Relaxed structures: Co(0001) on Li2O(110) (antifluorite structure)

The metal film is strained to fit the substrate, and the learned potential PET-MAD placed it. DFT then relaxed the substrate's upper half and the film's two nearest planes, with the rest of the film rigid.

The substrate's slab alone (48 Li and 24 O atoms), relaxed in r2SCAN+rVV10:
72
Lattice="6.4515 0 0 0 9.1238 0 0 0 27.0658" pbc="T T F"
Li 1.613 1.026 5.5
Li 4.839 1.026 5.5
Li 1.613 3.53 5.501
Li 4.838 3.53 5.501
Li 1.613 5.588 5.5
Li 4.839 5.588 5.5
Li 1.613 8.092 5.501
Li 4.838 8.092 5.501
O 0.001 4.559 5.582
O 3.227 4.559 5.582
O 0.001 9.121 5.582
O 3.227 9.121 5.582
Li 0 1.14 7.096
Li 3.226 1.14 7.096
O 1.613 2.279 7.055
O 4.839 2.279 7.055
Li 3.225 3.417 7.095
Li 6.451 3.417 7.095
Li 0 5.702 7.096
Li 3.226 5.702 7.096
O 1.613 6.841 7.055
O 4.839 6.841 7.055
Li 3.225 7.979 7.095
Li 6.451 7.979 7.095
O 0 0 8.714
O 3.226 0 8.714
Li 1.613 1.141 8.714
Li 4.839 1.141 8.714
Li 1.613 3.421 8.714
Li 4.839 3.421 8.714
O 0 4.562 8.714
O 3.226 4.562 8.714
Li 1.613 5.702 8.714
Li 4.839 5.702 8.714
Li 1.613 7.983 8.714
Li 4.839 7.983 8.714
Li 0 1.143 10.324
Li 3.226 1.143 10.324
O 1.613 2.281 10.306
O 4.838 2.281 10.306
Li 0 3.419 10.324
Li 3.226 3.419 10.324
Li 0 5.705 10.324
Li 3.226 5.705 10.324
O 1.613 6.843 10.306
O 4.838 6.843 10.306
Li 0 7.981 10.324
Li 3.226 7.981 10.324
Li 1.613 1.137 11.93
Li 4.839 1.137 11.93
Li 1.613 3.426 11.93
Li 4.839 3.426 11.93
Li 1.613 5.699 11.93
Li 4.839 5.699 11.93
Li 1.613 7.988 11.93
Li 4.839 7.988 11.93
O 0 0 11.982
O 3.226 0 11.982
O 0 4.562 11.982
O 3.226 4.562 11.982
O 1.613 2.281 13.448
O 4.839 2.281 13.448
O 1.613 6.843 13.448
O 4.839 6.843 13.448
Li 0 1.247 13.521
Li 3.226 1.247 13.521
Li 0 3.316 13.521
Li 3.226 3.316 13.521
Li 0 5.809 13.521
Li 3.226 5.809 13.521
Li 0 7.878 13.521
Li 3.226 7.878 13.521

The strained film alone (44 Co atoms), relaxed in r2SCAN+rVV10:
44
Lattice="6.4515 0 0 0 9.1238 0 0 0 27.0658" pbc="T T F"
Co 4.086 0.815 15.868
Co 6.432 1.644 15.868
Co 2.326 2.474 15.868
Co 4.672 3.303 15.868
Co 0.567 4.133 15.868
Co 2.913 4.962 15.868
Co 5.259 5.792 15.868
Co 1.153 6.621 15.868
Co 3.499 7.451 15.868
Co 5.845 8.28 15.868
Co 1.74 9.11 15.868
Co 0.306 0.248 17.783
Co 2.652 1.077 17.783
Co 4.998 1.907 17.783
Co 0.893 2.736 17.783
Co 3.239 3.565 17.783
Co 5.585 4.395 17.783
Co 1.479 5.224 17.783
Co 3.825 6.054 17.783
Co 6.171 6.883 17.783
Co 2.066 7.713 17.783
Co 4.412 8.542 17.783
Co 4.084 0.815 19.81
Co 6.43 1.645 19.81
Co 2.325 2.474 19.81
Co 4.67 3.304 19.81
Co 0.565 4.133 19.81
Co 2.911 4.962 19.81
Co 5.257 5.792 19.81
Co 1.151 6.621 19.81
Co 3.498 7.451 19.81
Co 5.843 8.28 19.81
Co 1.738 9.11 19.81
Co 0.37 0.262 21.814
Co 2.716 1.092 21.814
Co 5.062 1.921 21.814
Co 0.956 2.751 21.814
Co 3.302 3.58 21.814
Co 5.648 4.41 21.814
Co 1.543 5.239 21.814
Co 3.889 6.068 21.814
Co 6.235 6.898 21.814
Co 2.129 7.727 21.814
Co 4.475 8.557 21.814
